Relaxed structures from a DFT study of N on O's site in amorphous In-Ga-Zn oxide (In:Ga:Zn = 2:1:3)

They can include metastable forms and reference structures, such as a clean host or a free molecule. Learned potentials proposed many of the starting structures, and made any amorphous part.

A periodic cell (Ga12In24NO89Zn36, charge +1), relaxed in r2SCAN:
162
Lattice="12.6329 0 0 0 12.6329 0 0 0 12.6329" pbc="T T T"
In 6.452 12.087 0.019
Zn 8.508 9.489 0.069
Ga 8.929 4.364 0.171
O 8.112 5.991 0.221
Zn 6.034 5.679 0.296
Zn 1.55 1.8 0.425
O 3.508 2.203 0.351
In 1.726 8.372 0.435
Zn 11.424 9.966 0.412
Ga 0.565 5.102 0.5
Zn 10.884 7.166 0.525
O 1.591 10.809 0.603
O 8.485 11.335 0.66
Zn 10.736 0.541 0.819
O 12.192 1.81 0.785
O 1.964 6.244 0.814
O 5.667 10.342 1.042
O 5.878 7.352 1.122
Zn 3.554 10.855 1.245
O 12.384 8.453 1.27
O 6.201 1.024 1.387
O 5.585 4.141 1.608
O 11.205 11.469 1.663
O 9.449 3.777 1.843
In 7.863 2.211 1.94
O 8.188 8.882 2.015
O 2.938 9.007 2.043
Zn 4.028 2.672 2.138
O 0.108 4.349 2.145
Zn 0.554 11.687 2.086
In 8.153 6.835 2.165
O 1.487 0.819 2.319
O 10.315 6.504 2.337
Zn 4.553 8.033 2.321
Ga 9.267 11.581 2.347
O 9.43 0.857 2.382
Ga 6.739 9.897 2.506
Zn 2.321 5.732 2.638
Zn 0.273 2.375 2.67
Zn 11.8 7.688 2.993
O 3.944 11.644 3.03
Zn 5.705 0.119 3.163
O 3.241 4.102 3.203
In 10.902 4.543 3.248
Ga 5.298 5.075 3.232
O 7.31 11.525 3.154
O 4.11 6.494 3.327
O 7.096 5.733 3.529
Zn 1.578 8.94 3.51
O 1.068 7.016 3.585
O 4.561 1.652 3.673
O 5.538 9.136 3.719
O 0.895 10.715 3.738
In 2.77 0.588 4.021
O 7.525 2.368 3.967
O 11.526 2.362 4.042
O 9.778 11.032 4.02
In 9.566 1.768 4.418
O 11.431 8.61 4.556
O 1.695 2.376 4.655
In 4.001 10.366 4.693
In 11.716 10.722 4.775
O 9.557 4.027 4.931
Ga 3.117 3.646 5.008
O 5.333 4.385 4.977
O 11.904 5.261 5.033
In 7.52 4.243 5.087
Zn 3.664 6.945 5.122
Ga 0.742 6.255 5.237
O 2.739 8.704 5.195
In 7.973 11.441 5.203
Zn 5.741 1.911 5.386
Zn 9.727 8.751 5.391
O 6.059 12.497 5.385
Zn 6.313 8.541 5.472
O 7.968 9.373 5.555
O 2.453 5.408 5.706
In 0.091 1.902 5.841
O 3.148 12.022 5.78
O 9.188 0.38 5.894
O 12.319 12.483 5.93
O 3.979 2.51 6.182
O 5.176 7.218 6.304
O 5.048 9.925 6.503
In 10.497 4.969 6.605
O 7.164 2.582 6.665
Zn 5.457 5.371 6.704
O 10.043 7.07 6.702
O 10.812 10.104 6.651
O 0.635 7.304 6.766
Ga 1.933 8.655 6.888
Zn 1.463 12.002 6.85
O 11.606 3.132 7.034
O 7.462 5.473 6.954
In 5.028 11.912 7.176
Zn 11.528 8.328 7.268
Zn 10.892 11.937 7.344
O 1.228 10.189 7.412
Zn 8.129 0.969 7.463
O 1.53 1.182 7.674
Zn 8.391 7.134 7.65
Zn 2.331 5.859 7.831
In 3.333 2.365 8.085
In 5.016 8.424 8.107
O 6.97 12.059 8.103
O 1.929 4.061 8.229
O 2.952 7.715 8.155
O 9.432 4.021 8.327
O 5.068 4.338 8.291
Zn 10.434 2.322 8.443
In 7.26 3.823 8.396
O 9.818 0.538 8.512
Zn 0.1 3.816 8.498
O 7.153 8.392 8.459
O 4.577 0.595 8.762
O 11.839 5.451 9.018
O 12.152 11.889 8.97
O 11.844 8.54 9.211
Zn 0.395 10.13 9.203
Zn 0.6 0.82 9.343
O 4.982 10.184 9.329
O 7.543 1.99 9.428
In 7.311 10.3 9.455
Ga 6.33 0.561 9.631
O 12.062 2.374 9.664
O 9.197 6.907 9.673
O 9.373 10.327 9.702
Zn 10.041 5.165 9.822
O 5.17 7.028 9.781
Ga 4.629 5.207 9.855
O 3.389 2.696 10.13
O 2.86 5.666 10.126
Zn 10.109 8.646 10.168
O 2.02 10.794 10.203
In 12.561 6.867 10.285
In 10.431 11.997 10.265
O 7.077 4.884 10.445
In 7.24 7.079 10.362
Zn 3.112 7.558 10.405
Zn 2.037 3.969 10.472
Ga 3.754 10.384 10.686
O 7.185 11.921 10.743
Zn 8.636 2.076 10.994
O 1.329 8.076 11.049
In 3.562 0.899 11.126
N 5.795 4.699 11.247
O 1.423 0.681 11.292
O 5.63 1.182 11.287
O 9.923 3.879 11.312
O 7.177 8.915 11.35
O 11.913 11.065 11.527
O 10.147 1.007 11.594
In 11.65 2.714 11.643
Ga 1.052 11.501 11.622
O 3.765 8.837 11.755
O 0.937 3.665 11.989
O 4.115 11.677 11.986
O 11.881 5.927 12.09
O 10.168 8.649 12.167
In 5.583 2.867 12.413
Zn 5.571 8.763 12.431
O 7.748 2.886 12.568

A periodic cell (Ga12In24NO89Zn36, charge +1), relaxed in HSE06:
162
Lattice="12.6329 0 0 0 12.6329 0 0 0 12.6329" pbc="T T T"
In 6.448 12.091 0.024
Zn 8.499 9.492 0.066
Ga 8.935 4.362 0.185
O 8.116 5.981 0.248
Zn 6.04 5.68 0.312
Zn 1.549 1.803 0.421
O 3.524 2.232 0.361
In 1.722 8.346 0.439
Zn 11.433 9.97 0.401
Ga 0.551 5.09 0.503
Zn 10.897 7.178 0.519
O 1.586 10.813 0.611
O 12.177 1.79 0.749
O 8.471 11.338 0.662
Zn 10.725 0.511 0.772
O 1.946 6.227 0.832
O 5.664 10.352 1.036
O 5.858 7.359 1.117
Zn 3.548 10.839 1.243
O 12.392 8.454 1.264
O 6.213 1.023 1.384
O 5.557 4.156 1.625
O 11.193 11.465 1.655
O 9.453 3.768 1.848
In 7.876 2.195 1.929
O 8.169 8.883 2.012
O 2.928 8.984 2.031
O 0.052 4.324 2.122
Zn 0.547 11.683 2.091
Zn 4.03 2.727 2.161
In 8.176 6.851 2.16
O 1.467 0.834 2.32
O 10.316 6.505 2.328
Zn 4.551 8.026 2.339
Ga 9.268 11.584 2.338
O 9.433 0.854 2.364
Ga 6.728 9.907 2.499
Zn 0.189 2.344 2.629
Zn 2.333 5.74 2.651
Zn 11.799 7.684 2.988
O 3.93 11.64 3.032
Zn 5.696 0.129 3.166
O 3.173 4.093 3.242
In 10.888 4.554 3.245
Ga 5.363 5.104 3.247
O 7.302 11.526 3.15
O 4.131 6.475 3.346
O 7.145 5.75 3.522
Zn 1.583 8.943 3.511
O 1.065 7.018 3.595
O 4.544 1.653 3.676
O 5.527 9.156 3.717
O 0.864 10.704 3.739
O 7.55 2.377 3.943
In 2.764 0.591 4
O 9.775 11.054 4.011
O 11.51 2.335 4.053
In 9.557 1.754 4.396
O 11.394 8.62 4.527
O 1.686 2.323 4.716
In 3.994 10.378 4.698
In 11.694 10.707 4.768
O 9.572 4.025 4.923
Ga 3.035 3.64 5.026
O 5.41 4.38 4.958
O 11.892 5.275 5.025
In 7.552 4.234 5.08
Zn 3.666 6.943 5.136
Ga 0.726 6.268 5.244
O 2.748 8.711 5.193
In 7.972 11.451 5.18
Zn 5.714 1.953 5.391
Zn 9.717 8.745 5.418
O 6.069 12.517 5.386
Zn 6.301 8.572 5.473
O 7.962 9.399 5.551
O 2.43 5.417 5.722
In 0.055 1.871 5.836
O 3.151 12.036 5.755
O 9.172 0.384 5.868
O 12.314 12.463 5.926
O 3.98 2.602 6.21
O 5.187 7.221 6.309
O 5.033 9.934 6.504
In 10.49 4.962 6.59
O 10.824 10.088 6.65
O 7.177 2.586 6.656
Zn 5.496 5.367 6.686
O 10.05 7.059 6.713
O 0.621 7.335 6.749
Zn 1.473 11.99 6.83
O 7.495 5.46 6.945
Ga 1.942 8.647 6.886
O 11.618 3.139 7.02
In 5.06 11.915 7.157
Zn 11.532 8.316 7.288
Zn 10.908 11.921 7.343
O 1.265 10.184 7.426
Zn 8.127 0.955 7.452
O 1.525 1.155 7.682
Zn 8.396 7.115 7.665
Zn 2.377 5.827 7.848
In 3.302 2.32 8.081
O 2.966 7.696 8.134
In 5.018 8.422 8.109
O 6.977 12.048 8.111
O 1.935 4.042 8.256
O 9.443 4.022 8.321
O 5.125 4.371 8.3
Zn 10.453 2.322 8.435
In 7.272 3.815 8.385
O 9.83 0.538 8.489
Zn 0.099 3.824 8.489
O 7.152 8.399 8.457
O 4.6 0.597 8.712
O 11.856 5.454 9.047
O 12.15 11.883 8.976
O 11.843 8.541 9.237
Zn 0.406 10.133 9.197
O 4.975 10.164 9.331
Zn 0.605 0.812 9.355
O 7.54 1.988 9.423
In 7.299 10.301 9.459
Ga 6.316 0.565 9.626
O 12.071 2.374 9.663
O 9.189 6.908 9.678
O 9.353 10.346 9.729
Zn 10.047 5.165 9.819
O 5.184 7.036 9.787
Ga 4.665 5.214 9.857
O 3.385 2.653 10.115
O 2.897 5.65 10.123
Zn 10.098 8.661 10.174
O 2.012 10.778 10.224
In 10.437 12.003 10.246
In 12.56 6.873 10.297
In 7.239 7.087 10.348
Zn 3.132 7.54 10.424
Zn 2.072 3.956 10.484
O 7.075 4.894 10.462
Ga 3.751 10.388 10.685
O 7.12 11.906 10.744
Zn 8.623 2.091 10.997
O 1.347 8.036 11.065
In 3.57 0.914 11.178
O 1.441 0.674 11.305
O 5.63 1.203 11.286
O 9.931 3.884 11.329
N 5.821 4.705 11.25
O 7.177 8.902 11.346
O 11.911 11.103 11.537
O 10.136 1.006 11.559
In 11.648 2.714 11.628
Ga 1.056 11.502 11.633
O 3.766 8.846 11.751
O 0.93 3.665 11.984
O 4.109 11.684 11.978
O 11.889 5.938 12.09
O 10.166 8.66 12.173
In 5.591 2.883 12.411
Zn 5.571 8.767 12.429
O 7.747 2.893 12.581

A periodic cell (Ga12In24NO89Zn36, net moment 1 μB), relaxed in r2SCAN:
162
Lattice="12.6329 0 0 0 12.6329 0 0 0 12.6329" pbc="T T T"
In 6.404 12.072 0.037
Ga 8.935 4.428 0.07
Zn 8.515 9.498 0.061
Zn 10.989 7.106 0.389
In 1.804 8.434 0.398
Zn 11.446 9.93 0.447
Zn 1.514 1.774 0.527
O 3.462 2.125 0.479
Ga 0.677 5.095 0.54
Zn 4.198 5.693 0.471
O 8.466 11.335 0.647
O 1.617 10.809 0.651
Zn 10.814 0.584 0.825
O 12.164 1.935 0.853
O 2.226 6.146 0.86
O 5.461 7.085 0.884
O 5.641 10.291 1.03
O 12.456 8.396 1.211
O 6.258 1.076 1.332
Zn 3.585 10.837 1.269
O 11.214 11.478 1.645
O 5.166 4.214 1.678
O 9.408 3.881 1.774
In 7.934 2.247 1.87
O 8.04 8.773 1.913
In 8.217 6.741 1.96
O 2.953 8.993 2.075
Zn 0.555 11.682 2.13
O 0.168 4.435 2.204
O 10.362 6.476 2.229
O 9.457 0.893 2.334
Zn 3.815 2.809 2.305
Zn 4.573 8.002 2.336
Ga 9.268 11.628 2.302
O 1.467 0.804 2.374
Ga 6.716 9.888 2.502
Zn 0.372 2.435 2.796
Zn 2.218 5.699 2.842
Zn 11.789 7.702 2.923
O 3.973 11.632 3.047
Zn 5.731 0.154 3.141
O 7.293 11.523 3.115
In 10.926 4.57 3.25
Ga 5.423 5.147 3.264
O 7.204 5.735 3.402
O 4.119 6.445 3.359
O 2.893 4.037 3.471
Zn 1.603 8.959 3.528
O 4.585 1.642 3.631
O 1.019 7.078 3.587
O 5.543 9.097 3.72
O 0.851 10.691 3.764
O 7.585 2.418 3.902
In 2.817 0.583 4.049
O 11.518 2.376 4.037
O 9.763 11.14 3.985
In 9.577 1.777 4.412
O 11.276 8.62 4.436
O 1.6 2.211 4.735
In 4.038 10.358 4.716
In 11.647 10.672 4.765
O 9.637 4.072 4.945
O 5.523 4.378 4.946
O 11.968 5.281 5.044
In 7.628 4.288 5.057
Zn 3.741 7.01 5.152
O 2.76 8.733 5.218
In 7.986 11.483 5.178
Zn 5.715 2.037 5.322
Ga 2.716 3.675 5.324
Ga 0.728 6.378 5.29
O 6.098 12.549 5.364
Zn 6.353 8.571 5.517
Zn 9.687 8.649 5.464
O 7.983 9.426 5.524
O 2.451 5.632 5.715
O 3.182 12.01 5.792
O 9.196 0.415 5.901
In 0.014 1.766 5.905
O 12.29 12.362 5.956
O 3.989 2.568 6.133
O 5.264 7.225 6.318
O 5.095 9.927 6.527
O 7.187 2.581 6.651
In 10.643 4.981 6.665
Zn 5.496 5.335 6.676
O 10.021 7.067 6.749
O 0.533 7.494 6.717
O 10.779 10.068 6.668
Zn 1.481 11.902 6.843
O 7.485 5.467 6.93
Ga 1.982 8.621 6.943
O 11.612 3.063 7.036
In 5.101 11.926 7.149
O 1.882 3.798 7.356
Zn 11.497 8.353 7.355
Zn 10.934 11.869 7.415
Zn 8.164 0.942 7.495
O 1.321 10.159 7.525
O 1.485 1.024 7.682
Zn 8.397 7.08 7.781
Zn 2.684 5.551 7.876
In 3.247 2.228 7.991
O 3.047 7.692 8.147
O 7.002 12.053 8.14
O 4.538 4.676 8.215
In 5.062 8.387 8.174
In 7.474 3.814 8.321
O 9.545 4 8.322
Zn 0.308 3.799 8.41
O 9.867 0.521 8.541
Zn 10.543 2.292 8.488
O 7.149 8.335 8.571
O 4.613 0.637 8.685
O 11.863 5.391 8.804
O 12.167 11.853 9.04
O 11.917 8.476 9.268
Zn 0.443 10.089 9.281
Zn 0.643 0.798 9.416
O 7.592 1.989 9.418
O 5.009 10.179 9.37
In 7.297 10.285 9.528
Ga 6.3 0.623 9.639
O 12.19 2.442 9.662
O 9.282 6.909 9.715
Zn 10.154 5.181 9.785
O 2.091 5.697 9.802
O 9.363 10.307 9.815
Ga 5.084 5.2 9.885
O 2.916 2.531 9.997
O 6.939 5.013 9.973
O 5.05 7.058 10.039
In 0.187 6.698 10.112
Zn 10.21 8.635 10.216
O 2.046 10.866 10.247
Zn 3.076 7.483 10.307
In 10.445 11.987 10.315
In 7.402 6.979 10.646
Ga 3.77 10.411 10.709
O 7.108 11.977 10.765
Zn 2.498 4.143 10.883
Zn 8.661 2.098 11.002
O 1.357 8.086 11.059
In 3.498 0.953 11.216
O 5.533 1.388 11.202
O 9.97 3.87 11.269
O 1.352 0.667 11.412
O 7.158 8.909 11.398
N 4.411 4.533 11.52
O 10.186 1.043 11.601
In 11.765 2.775 11.636
O 11.921 11.019 11.56
Ga 1.046 11.488 11.678
O 3.705 8.888 11.777
O 12.064 5.874 12.025
O 4.161 11.732 12
O 1.092 3.64 12.117
O 10.179 8.644 12.215
Zn 5.513 8.665 12.395
O 7.659 3.036 12.508
In 5.498 2.935 12.558
O 8.313 6.135 12.575

A periodic cell (Ga12In24NO89Zn36, net moment 1 μB), relaxed in HSE06:
162
Lattice="12.6329 0 0 0 12.6329 0 0 0 12.6329" pbc="T T T"
In 6.403 12.066 0.041
Ga 8.938 4.427 0.08
Zn 8.506 9.487 0.063
Zn 11.013 7.125 0.394
In 1.801 8.437 0.401
Zn 11.455 9.939 0.436
Zn 1.52 1.765 0.512
O 3.471 2.141 0.482
Ga 0.665 5.084 0.548
Zn 4.173 5.682 0.492
O 1.615 10.817 0.651
O 8.449 11.324 0.66
Zn 10.807 0.563 0.79
O 12.164 1.909 0.817
O 2.211 6.124 0.877
O 5.426 7.088 0.888
O 5.636 10.299 1.025
O 12.464 8.406 1.218
O 6.272 1.073 1.325
Zn 3.582 10.831 1.268
O 11.204 11.478 1.643
O 5.159 4.213 1.688
O 9.415 3.872 1.774
In 7.947 2.24 1.864
O 8.017 8.764 1.913
In 8.234 6.748 1.96
O 2.938 8.983 2.066
Zn 0.553 11.681 2.137
O 0.117 4.41 2.187
O 10.36 6.477 2.224
O 9.459 0.891 2.317
Zn 3.811 2.829 2.328
Ga 9.275 11.63 2.296
O 1.46 0.817 2.378
Zn 4.562 8.001 2.352
Ga 6.709 9.896 2.494
Zn 0.322 2.416 2.77
Zn 2.232 5.708 2.858
Zn 11.788 7.698 2.932
Zn 5.722 0.158 3.14
O 7.282 11.523 3.116
O 3.96 11.629 3.052
In 10.911 4.58 3.248
Ga 5.455 5.164 3.255
O 7.231 5.729 3.385
O 4.131 6.435 3.375
O 2.837 4.022 3.489
Zn 1.605 8.961 3.534
O 4.574 1.638 3.639
O 1.016 7.077 3.599
O 5.534 9.117 3.716
O 0.818 10.679 3.764
O 7.61 2.418 3.884
In 2.813 0.585 4.043
O 9.762 11.159 3.98
O 11.509 2.355 4.05
In 9.575 1.761 4.393
O 11.241 8.632 4.419
In 4.039 10.372 4.724
O 1.611 2.174 4.783
In 11.629 10.663 4.766
O 9.638 4.076 4.931
O 5.548 4.384 4.928
O 11.951 5.299 5.041
In 7.635 4.267 5.051
Zn 3.741 7.01 5.167
O 2.771 8.745 5.217
In 7.984 11.488 5.159
Zn 5.7 2.038 5.341
Ga 2.701 3.663 5.341
Ga 0.726 6.375 5.296
O 6.103 12.551 5.375
Zn 6.342 8.603 5.516
Zn 9.68 8.647 5.492
O 7.98 9.447 5.522
O 2.443 5.632 5.723
O 3.184 12.017 5.776
O 9.174 0.42 5.877
In -0.001 1.753 5.898
O 12.281 12.358 5.95
O 3.999 2.603 6.16
O 5.273 7.238 6.323
O 5.084 9.942 6.531
O 7.198 2.591 6.646
In 10.627 4.973 6.645
Zn 5.521 5.344 6.66
O 0.547 7.505 6.707
O 10.791 10.052 6.67
O 10.023 7.056 6.765
Zn 1.486 11.902 6.824
O 7.503 5.451 6.92
Ga 1.993 8.628 6.941
O 11.619 3.067 7.021
In 5.122 11.926 7.15
O 1.886 3.79 7.362
Zn 11.508 8.334 7.367
Zn 10.952 11.855 7.416
Zn 8.165 0.927 7.489
O 1.328 10.161 7.518
O 1.484 1.011 7.694
Zn 8.393 7.064 7.798
Zn 2.698 5.543 7.875
In 3.229 2.202 7.988
O 3.062 7.718 8.149
O 4.548 4.716 8.201
In 5.072 8.39 8.181
O 7.004 12.049 8.155
In 7.494 3.808 8.312
O 9.558 4.003 8.312
Zn 0.298 3.803 8.396
O 9.88 0.521 8.522
Zn 10.56 2.292 8.479
O 7.149 8.353 8.56
O 4.625 0.632 8.666
O 11.877 5.395 8.833
O 12.162 11.844 9.048
O 11.922 8.469 9.285
Zn 0.451 10.089 9.269
Zn 0.643 0.788 9.419
O 7.592 1.988 9.411
O 5.013 10.167 9.378
In 7.291 10.282 9.537
Ga 6.297 0.622 9.639
O 12.194 2.438 9.666
O 9.27 6.909 9.727
Zn 10.159 5.183 9.782
O 2.102 5.71 9.797
O 9.35 10.319 9.84
O 6.946 5.019 9.945
Ga 5.095 5.207 9.865
O 2.986 2.547 9.994
O 5.066 7.056 10.048
In 0.199 6.698 10.125
Zn 10.206 8.641 10.22
Zn 3.085 7.494 10.303
O 2.041 10.847 10.255
In 10.446 11.991 10.3
In 7.402 6.966 10.656
Ga 3.772 10.422 10.708
Zn 2.45 4.135 10.847
O 7.074 11.964 10.771
Zn 8.643 2.105 11.008
O 1.365 8.064 11.082
In 3.518 0.978 11.229
O 5.546 1.4 11.204
O 9.976 3.873 11.282
O 1.387 0.664 11.399
O 7.156 8.886 11.398
N 4.464 4.532 11.523
O 10.172 1.038 11.575
In 11.756 2.769 11.628
O 11.922 11.068 11.576
Ga 1.057 11.493 11.676
O 3.7 8.903 11.772
O 12.074 5.885 12.03
O 4.158 11.748 11.987
O 1.075 3.638 12.114
O 10.182 8.653 12.221
Zn 5.504 8.653 12.392
O 7.658 3.039 12.522
In 5.505 2.92 12.581
O 8.297 6.122 12.589

A periodic cell (Ga12In24NO89Zn36, charge -1), relaxed in r2SCAN:
162
Lattice="12.6329 0 0 0 12.6329 0 0 0 12.6329" pbc="T T T"
Ga 8.893 4.365 0.097
Zn 8.506 9.428 0.138
In 6.415 12.024 0.113
Zn 4.077 5.971 0.189
In 1.732 8.474 0.429
O 3.435 2.107 0.471
Ga 0.67 5.096 0.55
Zn 10.965 7.117 0.457
Zn 11.388 9.957 0.469
Zn 1.486 1.789 0.603
O 1.604 10.782 0.671
O 8.445 11.272 0.702
O 2.174 6.221 0.836
Zn 10.718 0.689 0.935
O 5.431 7.095 0.876
O 12.102 2.004 0.955
O 5.645 10.236 1.095
O 12.404 8.436 1.275
Zn 3.58 10.809 1.303
O 6.193 0.915 1.464
O 11.185 11.536 1.632
O 5.757 3.764 1.84
O 9.257 3.948 1.869
In 7.631 2.383 1.988
In 8.2 6.597 2.038
O 8.025 8.65 1.953
O 2.944 8.974 2.086
Zn 0.516 11.658 2.137
Zn 4.141 2.506 2.192
O 0.237 4.468 2.261
O 10.368 6.451 2.284
Ga 9.207 11.682 2.346
O 1.424 0.764 2.42
O 9.294 0.963 2.35
Zn 4.583 8.002 2.351
Ga 6.742 9.801 2.552
Zn 0.371 2.448 2.83
Zn 2.282 5.666 2.795
Zn 11.801 7.659 2.988
O 3.943 11.582 3.084
Zn 5.723 0.02 3.236
O 3.32 4.026 3.201
Ga 5.309 4.983 3.232
O 7.318 11.423 3.19
In 10.913 4.541 3.28
O 4.141 6.432 3.32
O 7.09 5.721 3.492
Zn 1.6 8.916 3.548
O 1.038 7.027 3.587
O 4.583 1.532 3.754
O 5.537 9.066 3.773
O 0.863 10.662 3.767
O 9.796 11.209 4.01
In 2.766 0.539 4.075
O 7.513 2.394 4.058
O 11.501 2.412 4.061
In 9.547 1.789 4.423
O 11.283 8.647 4.458
O 1.664 2.378 4.619
In 4.018 10.319 4.757
In 11.668 10.701 4.782
Ga 3.062 3.659 5.041
O 9.578 4.083 4.977
O 5.402 4.406 5.024
O 11.92 5.298 5.049
In 7.55 4.302 5.116
Zn 3.775 6.94 5.137
O 2.77 8.666 5.23
In 8.027 11.461 5.245
Ga 0.782 6.258 5.275
Zn 5.776 1.926 5.411
O 6.116 12.48 5.417
O 2.495 5.46 5.519
Zn 9.711 8.644 5.496
Zn 6.36 8.552 5.559
O 8.001 9.402 5.562
O 3.153 11.977 5.81
O 9.18 0.441 5.938
In 0.142 1.875 5.927
O 12.319 12.442 5.913
O 4 2.514 6.144
O 5.244 7.222 6.359
O 5.082 9.911 6.563
O 7.16 2.586 6.745
In 10.615 4.979 6.683
O 0.577 7.403 6.698
O 10.838 10.1 6.692
Zn 5.469 5.344 6.765
O 10.023 7.074 6.781
Ga 1.979 8.581 6.945
Zn 1.45 11.902 6.884
O 7.462 5.475 6.994
O 11.637 3.104 7.056
In 5.094 11.899 7.206
Zn 11.546 8.335 7.338
Zn 11.019 11.927 7.415
O 1.328 10.127 7.535
Zn 8.172 0.941 7.555
O 1.476 1.09 7.578
O 1.866 3.925 7.59
Zn 8.399 7.1 7.824
In 3.226 2.317 8.003
Zn 2.681 5.59 8.033
O 3.039 7.654 8.166
In 5.07 8.394 8.213
O 7.009 12.049 8.183
O 4.545 4.651 8.305
In 7.466 3.821 8.397
O 9.541 4.004 8.357
Zn 10.553 2.297 8.479
Zn 0.265 3.856 8.528
O 9.903 0.515 8.555
O 4.631 0.694 8.65
O 7.165 8.389 8.571
O 11.824 5.441 8.884
O 12.28 11.937 9.046
O 11.912 8.498 9.252
Zn 0.462 10.109 9.319
Zn 0.788 0.932 9.442
O 5.001 10.21 9.38
O 7.617 1.967 9.456
In 7.316 10.317 9.565
Ga 6.263 0.656 9.67
O 12.146 2.438 9.692
Zn 10.137 5.177 9.847
O 9.268 6.919 9.752
O 9.38 10.345 9.854
O 2.598 2.301 9.967
Ga 5.069 5.249 9.972
O 2.073 5.756 9.957
O 5.073 7.113 10.037
O 6.929 5.003 10.057
In 0.171 6.743 10.177
Zn 10.215 8.658 10.225
Zn 3.043 7.516 10.345
O 2.084 10.952 10.258
In 10.537 11.997 10.306
In 7.41 6.974 10.712
Ga 3.781 10.431 10.737
O 7.039 12.004 10.814
Zn 2.502 4.032 10.888
Zn 8.672 2.014 11.049
O 1.306 8.217 11.064
O 5.456 1.49 11.168
In 3.456 0.94 11.293
O 9.98 3.858 11.325
O 7.166 8.921 11.42
N 4.284 4.596 11.529
O 11.946 10.896 11.503
O 1.27 0.653 11.569
O 10.22 1.008 11.638
In 11.765 2.734 11.673
Ga 1.032 11.473 11.701
O 3.701 8.885 11.779
O 1.053 3.625 12.148
O 12.054 5.915 12.076
O 4.177 11.722 12.057
O 10.167 8.628 12.228
In 5.498 3.141 12.392
Zn 5.517 8.688 12.408
O 7.656 2.947 12.497
O 8.281 6.087 12.619

A periodic cell (Ga12In24NO89Zn36, charge -1), relaxed in HSE06:
162
Lattice="12.6329 0 0 0 12.6329 0 0 0 12.6329" pbc="T T T"
O 8.276 6.07 0.013
Ga 8.904 4.357 0.118
Zn 8.496 9.419 0.138
In 6.419 12.014 0.115
Zn 4.072 5.954 0.2
In 1.725 8.465 0.442
O 3.443 2.115 0.472
Zn 10.986 7.129 0.464
Zn 11.395 9.962 0.458
Zn 1.487 1.777 0.586
Ga 0.668 5.081 0.566
O 1.597 10.777 0.672
O 8.431 11.262 0.707
Zn 10.709 0.682 0.904
O 12.105 1.983 0.921
O 2.169 6.199 0.859
O 5.411 7.102 0.872
O 5.644 10.239 1.086
O 12.405 8.443 1.285
Zn 3.575 10.799 1.297
O 6.208 0.911 1.447
O 11.171 11.539 1.622
O 5.744 3.768 1.842
O 9.277 3.918 1.872
In 7.629 2.379 1.983
In 8.216 6.614 2.049
O 8.003 8.648 1.952
O 2.933 8.959 2.081
Zn 0.508 11.655 2.14
Zn 4.125 2.544 2.206
O 9.287 0.96 2.332
O 0.195 4.44 2.255
O 10.361 6.443 2.282
Ga 9.211 11.684 2.334
O 1.419 0.771 2.42
Zn 4.579 7.997 2.36
Ga 6.733 9.81 2.548
Zn 0.331 2.426 2.822
Zn 2.303 5.683 2.816
Zn 11.787 7.655 2.998
O 3.931 11.578 3.082
Zn 5.711 0.026 3.221
O 3.294 4.026 3.231
Ga 5.346 4.986 3.244
O 7.31 11.427 3.182
In 10.903 4.539 3.28
O 4.168 6.42 3.336
O 7.125 5.707 3.477
O 1.028 7.03 3.592
Zn 1.598 8.919 3.552
O 4.572 1.529 3.747
O 5.526 9.085 3.769
O 0.82 10.648 3.765
O 7.527 2.4 4.041
O 9.795 11.233 4.001
In 2.765 0.545 4.06
O 11.482 2.394 4.073
In 9.537 1.771 4.396
O 11.239 8.653 4.447
O 1.646 2.351 4.643
In 4.011 10.333 4.759
In 11.642 10.686 4.783
O 9.583 4.085 4.97
O 5.45 4.402 5.021
O 11.904 5.314 5.045
Ga 3.007 3.655 5.056
In 7.569 4.291 5.118
Zn 3.773 6.941 5.147
O 2.775 8.676 5.229
In 8.022 11.471 5.217
Ga 0.769 6.265 5.277
Zn 5.76 1.95 5.411
O 6.118 12.489 5.418
O 2.475 5.465 5.505
Zn 9.698 8.641 5.537
O 7.994 9.427 5.532
Zn 6.344 8.59 5.568
O 3.138 11.988 5.78
O 9.155 0.446 5.911
In 0.118 1.852 5.925
O 12.306 12.43 5.91
O 3.993 2.552 6.149
O 5.246 7.234 6.364
O 5.057 9.929 6.561
O 7.169 2.597 6.742
In 10.601 4.971 6.664
O 0.588 7.413 6.692
O 10.845 10.081 6.698
Zn 5.495 5.353 6.757
O 10.024 7.063 6.805
Ga 1.992 8.583 6.947
Zn 1.451 11.897 6.859
O 11.653 3.117 7.047
O 7.481 5.464 6.997
In 5.122 11.902 7.198
Zn 11.555 8.312 7.361
Zn 11.03 11.909 7.419
Zn 8.175 0.934 7.546
O 1.333 10.126 7.527
O 1.464 1.082 7.576
O 1.886 3.925 7.6
Zn 8.391 7.09 7.853
In 3.207 2.292 7.99
Zn 2.712 5.579 8.067
O 3.054 7.671 8.172
In 5.081 8.398 8.222
O 7.011 12.05 8.194
O 9.555 4.009 8.349
O 4.568 4.687 8.306
In 7.486 3.815 8.392
O 9.916 0.521 8.534
Zn 10.577 2.302 8.476
Zn 0.269 3.866 8.517
O 7.169 8.445 8.509
O 4.646 0.698 8.614
O 11.843 5.446 8.923
O 12.274 11.935 9.051
O 11.919 8.488 9.277
Zn 0.462 10.111 9.304
Zn 0.793 0.928 9.447
O 5.002 10.203 9.382
O 7.617 1.966 9.453
In 7.317 10.316 9.562
Ga 6.26 0.656 9.664
O 12.159 2.44 9.698
Zn 10.142 5.183 9.842
O 9.247 6.921 9.77
O 9.374 10.362 9.871
O 2.625 2.293 9.962
O 6.946 5 10.045
Ga 5.09 5.254 9.974
O 2.089 5.762 9.97
O 5.109 7.114 10.04
In 0.189 6.734 10.205
Zn 10.211 8.669 10.233
Zn 3.053 7.526 10.346
O 2.078 10.925 10.26
In 10.539 12.005 10.295
Ga 3.783 10.438 10.732
In 7.422 6.938 10.764
O 7 11.989 10.814
Zn 2.522 4.024 10.897
Zn 8.659 2.028 11.056
O 1.313 8.192 11.098
O 5.456 1.506 11.152
In 3.47 0.954 11.306
O 9.986 3.865 11.34
O 7.172 8.891 11.41
N 4.309 4.594 11.527
O 11.945 10.926 11.508
O 1.304 0.637 11.558
O 10.212 1.01 11.612
In 11.764 2.744 11.665
Ga 1.042 11.463 11.697
O 3.703 8.894 11.766
O 4.171 11.73 12.045
O 1.049 3.626 12.146
O 12.067 5.918 12.094
O 10.166 8.63 12.237
In 5.498 3.136 12.394
Zn 5.514 8.684 12.396
O 7.651 2.958 12.508
